Relaxed crystal structures

Li3P (Fm-3m), relaxed in r2SCAN+rVV10:
{"group": "Fm-3m", "cell": {"a": 5.919}, "sites": [["P", "4a", 0, 0, 0], ["Li", "4b", 0.5, 0.5, 0.5], ["Li", "8c", 0.25, 0.25, 0.25]]}

NaLi11P4 (Pm-3m), relaxed in r2SCAN+rVV10:
{"group": "Pm-3m", "cell": {"a": 5.997}, "sites": [["P", "1a", 0, 0, 0], ["P", "3c", 0, 0.5, 0.5], ["Na", "1b", 0.5, 0.5, 0.5], ["Li", "3d", 0.5, 0, 0], ["Li", "8g", 0.2475, 0.2475, 0.2475]]}

NaLi5P2 (P4/mmm), relaxed in r2SCAN+rVV10:
{"group": "P4/mmm", "cell": {"a": 4.294, "c": 6.072}, "sites": [["Na", "1a", 0, 0, 0], ["P", "1c", 0.5, 0.5, 0], ["P", "1b", 0, 0, 0.5], ["Li", "1d", 0.5, 0.5, 0.5], ["Li", "4i", 0, 0.5, 0.255]]}

GeP3 (R-3m), relaxed in r2SCAN+rVV10:
{"group": "R-3m", "cell": {"a": 7.05, "c": 9.935}, "sites": [["Ge", "6c", 0, 0, 0.2638], ["P", "18h", 0.5077, 0.4923, 0.2793]]}

Cu3P (P63cm), relaxed in r2SCAN+rVV10:
{"group": "P6_3cm", "cell": {"a": 6.88, "c": 7.106}, "sites": [["Cu", "2a", 0, 0, 0.3213], ["Cu", "4b", "1/3", "2/3", 0.1797], ["Cu", "6c", 0.2729, 0, 0.0706], ["Cu", "6c", 0.382, 0, 0.4184], ["P", "6c", 0.3311, 0, 0.7441]]}

NaLi11P4 (P3m1), relaxed in r2SCAN+rVV10:
{"group": "P3m1", "cell": {"a": 4.258, "c": 15.551}, "sites": [["P", "1b", "1/3", "2/3", 0], ["P", "1c", "2/3", "1/3", 0.2739], ["P", "1b", "1/3", "2/3", 0.5155], ["P", "1c", "2/3", "1/3", 0.7579], ["Li", "1a", 0, 0, -0.0032], ["Li", "1a", 0, 0, 0.2822], ["Li", "1a", 0, 0, 0.5147], ["Li", "1a", 0, 0, 0.7566], ["Na", "1b", "1/3", "2/3", 0.18], ["Li", "1c", "2/3", "1/3", 0.0824], ["Li", "1c", "2/3", "1/3", 0.4341], ["Li", "1b", "1/3", "2/3", 0.3524], ["Li", "1b", "1/3", "2/3", 0.6764], ["Li", "1c", "2/3", "1/3", 0.5952], ["Li", "1c", "2/3", "1/3", 0.9193], ["Li", "1b", "1/3", "2/3", 0.8372]]}

NaLi11P4 (R-3m), relaxed in r2SCAN+rVV10:
{"group": "R-3m", "cell": {"a": 4.231, "c": 41.718}, "sites": [["Na", "3a", 0, 0, 0], ["Li", "3b", 0, 0, 0.5], ["Li", "6c", 0, 0, 0.2486], ["P", "6c", 0, 0, 0.1257], ["P", "6c", 0, 0, 0.3769], ["Li", "6c", 0, 0, 0.0647], ["Li", "6c", 0, 0, 0.187], ["Li", "6c", 0, 0, 0.3096], ["Li", "6c", 0, 0, 0.4384]]}

Li3P (P63/mmc), relaxed in r2SCAN+rVV10:
{"group": "P6_3/mmc", "cell": {"a": 4.209, "c": 13.86}, "sites": [["P", "2a", 0, 0, 0], ["P", "2c", "1/3", "2/3", 0.25], ["Li", "4f", "1/3", "2/3", 0.0541], ["Li", "4e", 0, 0, 0.1701], ["Li", "4f", "1/3", "2/3", 0.6508]]}

Li3P (Pm-3n), relaxed in r2SCAN+rVV10:
{"group": "Pm-3n", "cell": {"a": 4.741}, "sites": [["Li", "6c", 0.25, 0, 0.5], ["P", "2a", 0, 0, 0]]}

Ag3P (I-43d), no spin, relaxed in r2SCAN+rVV10:
{"group": "I-43d", "cell": {"a": 10.529}, "sites": [["Ag", "48e", 0.0795, 0.1237, 0.6046], ["P", "16c", 0.0574, 0.0574, 0.0574]]}

Li10ZnP4 (P-43m), relaxed in r2SCAN:
{"group": "P-43m", "cell": {"a": 5.891}, "sites": [["Zn", "1a", 0, 0, 0], ["P", "4e", 0.2495, 0.2495, 0.2495], ["Li", "3c", 0, 0.5, 0.5], ["Li", "3d", 0.5, 0, 0], ["Li", "4e", 0.6896, 0.6896, 0.6896]]}

Na6Li16CaP8 (Fm-3m), relaxed in r2SCAN+rVV10:
{"group": "Fm-3m", "cell": {"a": 12.386}, "sites": [["Ca", "4a", 0, 0, 0], ["Na", "24d", 0, 0.25, 0.25], ["P", "24e", 0.2441, 0, 0], ["P", "8c", 0.25, 0.25, 0.25], ["Li", "32f", 0.1316, 0.1316, 0.1316], ["Li", "32f", 0.3867, 0.3867, 0.3867]]}

Na4Li7CuP4 (P-43m), relaxed in r2SCAN+rVV10:
{"group": "P-43m", "cell": {"a": 6.16}, "sites": [["Cu", "1a", 0, 0, 0], ["P", "4e", 0.2467, 0.2467, 0.2467], ["Li", "1b", 0.5, 0.5, 0.5], ["Li", "3c", 0, 0.5, 0.5], ["Li", "3d", 0.5, 0, 0], ["Na", "4e", 0.7497, 0.7497, 0.7497]]}

Li4ZnP2 (R3m), relaxed in r2SCAN+rVV10:
{"group": "R3m", "cell": {"a": 4.125, "c": 19.938}, "sites": [["P", "3a", 0, 0, 0], ["Zn", "3a", 0, 0, 0.1201], ["Li", "3a", 0, 0, 0.2592], ["Li", "3a", 0, 0, 0.3826], ["P", "3a", 0, 0, 0.505], ["Li", "3a", 0, 0, 0.6405], ["Li", "3a", 0, 0, 0.8703]]}

Li4ZnP2 (P63mc), relaxed in r2SCAN+rVV10:
{"group": "P6_3mc", "cell": {"a": 4.104, "c": 14.303}, "sites": [["P", "2a", 0, 0, 0], ["P", "2b", "1/3", "2/3", 0.241], ["Zn", "2b", "1/3", "2/3", 0.0578], ["Li", "2a", 0, 0, 0.1635], ["Li", "2a", 0, 0, 0.3293], ["Li", "2b", "1/3", "2/3", 0.4357], ["Li", "2b", "1/3", "2/3", 0.7402]]}

Li4ZnP2 (I212121), relaxed in r2SCAN+rVV10:
{"group": "I2_12_12_1", "cell": {"a": 5.817, "b": 5.797, "c": 11.817}, "sites": [["Zn", "4c", 0, 0.25, 0.1124], ["Li", "4c", 0, 0.25, 0.3892], ["Li", "4c", 0, 0.25, 0.6142], ["Li", "4c", 0, 0.25, 0.8844], ["Li", "4a", 0.2474, 0, 0.25], ["P", "4a", 0.7637, 0, 0.25], ["P", "4b", 0.25, 0.0099, 0]]}

Li4ZnP2 (Cc), relaxed in r2SCAN+rVV10:
{"group": "Cc", "cell": {"a": 8.323, "b": 8.318, "c": 7.04, "beta": 125.71}, "sites": [["Li", "4a", 0, 0.1096, 0], ["Li", "4a", 0.03, 0.3612, 0.5026], ["Li", "4a", 0.2797, 0.3888, 0.001], ["Li", "4a", 0.3929, 0.1278, 0.2508], ["Zn", "4a", 0.2533, 0.138, 0.5014], ["P", "4a", 0.1246, 0.368, 0.2301], ["P", "4a", 0.158, 0.1213, 0.7729]]}
